Relaxed structures: In0.5Ga0.5As/In0.4375Al0.5625P on In0.375Ga0.625As(001)

Each layer is strained to the substrate's lattice, and an alloy is one quasirandom cell.

Bulk In0.4375Al0.5625P, strained in its (001) plane (9 Al, 7 In and 16 P atoms), relaxed in r2SCAN+rVV10:
32
Lattice="8.2222 0 0 0 8.2222 0 0 0 10.8998" pbc="T T T"
Al 4.143 4.14 0.737
In 8.184 4.147 0.735
Al 4.145 8.188 0.748
In 8.187 8.185 0.737
P 2.163 4.223 2.045
P 2.153 8.111 2.073
P 6.051 4.111 2.16
P 6.066 8.221 2.186
In 2.108 2.071 3.434
Al 6.119 2.072 3.444
Al 6.119 6.15 3.434
Al 2.104 6.151 3.424
P 0 6.067 4.629
P 8.115 2.155 4.741
P 4.112 6.165 4.768
P 4.226 2.056 4.882
Al 4.139 4.143 6.083
Al 8.188 4.145 6.064
Al 4.142 8.19 6.085
In 8.185 8.188 6.073
P 2.061 4.112 7.286
P 2.163 0.002 7.374
P 6.153 4.225 7.4
P 6.051 8.114 7.489
In 2.115 2.077 8.829
In 6.112 2.077 8.83
In 2.114 6.147 8.826
Al 6.12 6.151 8.829
P 8.118 6.167 10.103
P 0.003 2.055 10.219
P 4.229 6.154 10.308
P 4.114 2.061 10.422

A superlattice of the two layers (14 Al, 24 As, 12 Ga, 22 In and 24 P atoms), relaxed in r2SCAN:
96
Lattice="8.2222 0 0 0 8.2222 0 0 0 34.1183" pbc="T T T"
Ga 8.185 4.147 0.626
Ga 4.142 4.14 0.689
Ga 4.151 8.185 0.707
In 8.188 8.192 0.698
As 2.04 4.113 1.978
As 2.164 0.004 2.11
As 6.175 4.207 2.094
As 6.061 8.121 2.228
In 2.096 2.103 3.643
In 2.086 6.125 3.638
Ga 6.131 6.12 3.635
In 6.136 2.095 3.654
As 8.113 6.162 5.059
As 0.008 2.048 5.185
As 4.217 6.059 5.174
As 4.113 2.166 5.299
In 8.189 4.146 6.71
Ga 4.153 4.152 6.719
In 4.146 8.186 6.718
In 8.179 8.176 6.717
As 2.16 4.218 8.143
As 6.068 4.116 8.256
As 2.05 8.112 8.263
As 6.164 0.006 8.376
In 2.084 2.092 9.677
Ga 6.129 2.099 9.697
Ga 2.091 6.124 9.673
Ga 6.139 6.134 9.684
As 0.003 6.057 11.014
As 8.116 2.173 11.119
As 4.115 6.159 11.105
As 4.21 2.057 11.211
Ga 4.139 4.143 12.538
Ga 4.15 8.185 12.533
In 8.19 8.193 12.535
Ga 8.182 4.152 12.56
As 2.168 0.004 13.94
As 2.068 4.114 13.872
As 6.139 4.215 13.989
As 6.059 8.122 14.055
In 2.131 2.076 15.509
In 6.101 2.072 15.515
In 2.122 6.152 15.505
Ga 6.101 6.154 15.506
As 8.119 6.168 16.873
As 0.007 2.052 16.994
As 4.219 6.159 17.098
As 4.114 2.056 17.22
Al 4.142 4.142 18.526
In 8.184 4.15 18.511
Al 4.144 8.186 18.546
In 8.186 8.181 18.519
P 2.16 4.226 19.835
P 6.052 4.113 19.949
P 2.15 8.107 19.867
P 6.069 8.219 19.98
In 2.106 2.072 21.227
Al 6.119 2.073 21.239
Al 2.103 6.149 21.222
Al 6.119 6.148 21.232
P 8.221 6.066 22.429
P 8.114 2.155 22.538
P 4.112 6.164 22.567
P 4.225 2.055 22.677
Al 4.138 4.141 23.882
Al 8.187 4.144 23.863
Al 4.141 8.19 23.885
In 8.183 8.188 23.875
P 2.061 4.111 25.087
P 2.162 0.002 25.176
P 6.152 4.224 25.202
P 6.049 8.114 25.292
In 2.115 2.079 26.634
In 6.113 2.078 26.636
In 2.113 6.146 26.63
Al 6.119 6.15 26.633
P 8.117 6.164 27.91
P 0.004 2.056 28.029
P 4.229 6.152 28.113
P 4.114 2.063 28.23
Al 4.142 4.14 29.449
In 8.183 4.147 29.45
In 8.186 8.184 29.445
Al 4.144 8.188 29.454
P 2.165 4.223 30.762
P 2.156 8.109 30.78
P 6.047 4.112 30.876
P 6.063 8.221 30.893
In 2.111 2.066 32.145
Al 2.106 6.153 32.137
Al 6.119 6.154 32.145
Al 6.118 2.069 32.154
P 8.221 6.086 33.335
P 8.114 2.141 33.443
P 4.116 6.167 33.481
P 4.227 2.049 33.591
